Relaxed crystal structures

InSb(P2O7)2 (Pna21), relaxed in r2SCAN+rVV10:
{"group": "Pna2_1", "cell": {"a": 7.895, "b": 16.067, "c": 7.948}, "sites": [["In", "4a", 0.0171, 0.126, 0], ["Sb", "4a", 0.021, 0.3773, 0.5014], ["P", "4a", 0.0886, 0.567, 0.6261], ["P", "4a", 0.0947, 0.8133, 0.897], ["P", "4a", 0.1053, 0.3294, 0.8864], ["P", "4a", 0.1267, 0.0753, 0.5967], ["O", "4a", 0.0027, 0.3202, 0.7185], ["O", "4a", 0.0185, 0.4111, 0.9656], ["O", "4a", 0.0164, 0.0052, 0.5421], ["O", "4a", 0.0389, 0.4253, 0.2739], ["O", "4a", 0.0591, 0.1597, 0.5103], ["O", "4a", 0.0672, 0.2565, 0.997], ["O", "4a", 0.0719, 0.7189, 0.8811], ["O", "4a", 0.1033, 0.8568, 0.7328], ["O", "4a", 0.1317, 0.4741, 0.6019], ["O", "4a", 0.1467, 0.0942, 0.78], ["O", "4a", 0.1954, 0.5652, 0.0161], ["O", "4a", 0.2124, 0.852, 0.3601], ["O", "4a", 0.2456, 0.3281, 0.5005], ["O", "4a", 0.246, 0.6172, 0.6412]]}

KSb(PO4)2 (R-3), relaxed in r2SCAN+rVV10:
{"group": "R-3", "cell": {"a": 4.76, "c": 24.453}, "sites": [["Sb", "3a", 0, 0, 0], ["K", "3b", 0, 0, 0.5], ["P", "6c", 0, 0, 0.2617], ["O", "6c", 0, 0, 0.2014], ["O", "18f", 0.3505, 0.0414, 0.0477]]}

NaSbB6O12 (P-3), relaxed in r2SCAN+rVV10:
{"group": "P-3", "cell": {"a": 6.99, "c": 5.977}, "sites": [["Sb", "1a", 0, 0, 0], ["Na", "1b", 0, 0, 0.5], ["B", "6g", 0.4467, 0.1728, 0.207], ["O", "6g", 0.2303, 0.0121, 0.1995], ["O", "6g", 0.6072, 0.1136, 0.2148]]}

CsSbB6O12 (R-3), relaxed in r2SCAN+rVV10:
{"group": "R-3", "cell": {"a": 7.052, "c": 16.476}, "sites": [["Sb", "3a", 0, 0, 0], ["Cs", "3b", 0, 0, 0.5], ["B", "18f", 0.4462, 0.1748, 0.0726], ["O", "18f", 0.2343, 0.0146, 0.0695], ["O", "18f", 0.6059, 0.1153, 0.0747]]}

CsSbB6O12 (R3), relaxed in r2SCAN+rVV10:
{"group": "R3", "cell": {"a": 7.066, "c": 18.759}, "sites": [["Sb", "3a", 0, 0, 0], ["Cs", "3a", 0, 0, 0.7957], ["B", "9b", 0.4466, 0.1746, -0.0662], ["O", "9b", 0.2345, 0.0166, -0.0612], ["O", "9b", 0.6061, 0.1156, -0.0694], ["B", "9b", -0.4461, -0.1753, 0.0632], ["O", "9b", -0.2355, -0.0153, 0.0602], ["O", "9b", -0.6057, -0.116, 0.0667]]}

Na4Sb(PO4)3 (R32), relaxed in r2SCAN+rVV10:
{"group": "R32", "cell": {"a": 9.128, "c": 21.272}, "sites": [["Sb", "6c", 0, 0, -0.1019], ["Na", "6c", 0, 0, 0.6116], ["Na", "9d", 0.6032, 0, 0], ["Na", "9e", 0.3164, 0, 0.5], ["P", "9d", 0.2818, 0, 0], ["P", "9e", 0.6723, 0, 0.5], ["O", "18f", 0.2043, 0.0574, -0.0551], ["O", "18f", 0.1495, 0.1863, -0.1567], ["O", "18f", -0.2137, 0.0448, 0.5565], ["O", "18f", -0.2222, -0.1776, 0.6833]]}

RbSbB6O12 (P213), relaxed in r2SCAN+rVV10:
{"group": "P2_13", "cell": {"a": 9.978}, "sites": [["Sb", "4a", -0.0066, -0.0066, -0.0066], ["Rb", "4a", 0.2531, 0.2531, 0.2531], ["O", "12b", 0.5259, 0.5415, 0.1971], ["B", "12b", 0.4755, 0.484, 0.3085], ["O", "12b", 0.3709, 0.3628, 0.5352], ["O", "12b", 0.47, 0.4826, 0.8133], ["B", "12b", 0.5323, 0.5382, 0.7076], ["O", "12b", 0.6511, 0.6452, 0.4803]]}

RbSbB6O12 (R-3), relaxed in r2SCAN+rVV10:
{"group": "R-3", "cell": {"a": 6.992, "c": 37.972}, "sites": [["Rb", "3a", 0, 0, 0], ["Rb", "3b", 0, 0, 0.5], ["Sb", "6c", 0, 0, 0.0957], ["O", "18f", 0.2335, 0.0068, 0.1253], ["B", "18f", 0.4463, 0.1713, 0.1266], ["O", "18f", 0.6088, 0.1139, 0.1278], ["O", "18f", -0.2315, -0.0104, 0.0645], ["B", "18f", -0.4458, -0.1713, 0.0629], ["O", "18f", -0.6082, -0.1141, 0.0612]]}

RbSbB6O12 (R-3c), relaxed in r2SCAN+rVV10:
{"group": "R-3c", "cell": {"a": 6.998, "c": 31.162}, "sites": [["Sb", "6b", 0, 0, 0], ["Rb", "6a", 0, 0, 0.25], ["O", "36f", -0.233, -0.008, 0.0369], ["B", "36f", -0.446, -0.1716, 0.0388], ["O", "36f", -0.6085, -0.1142, 0.0397]]}
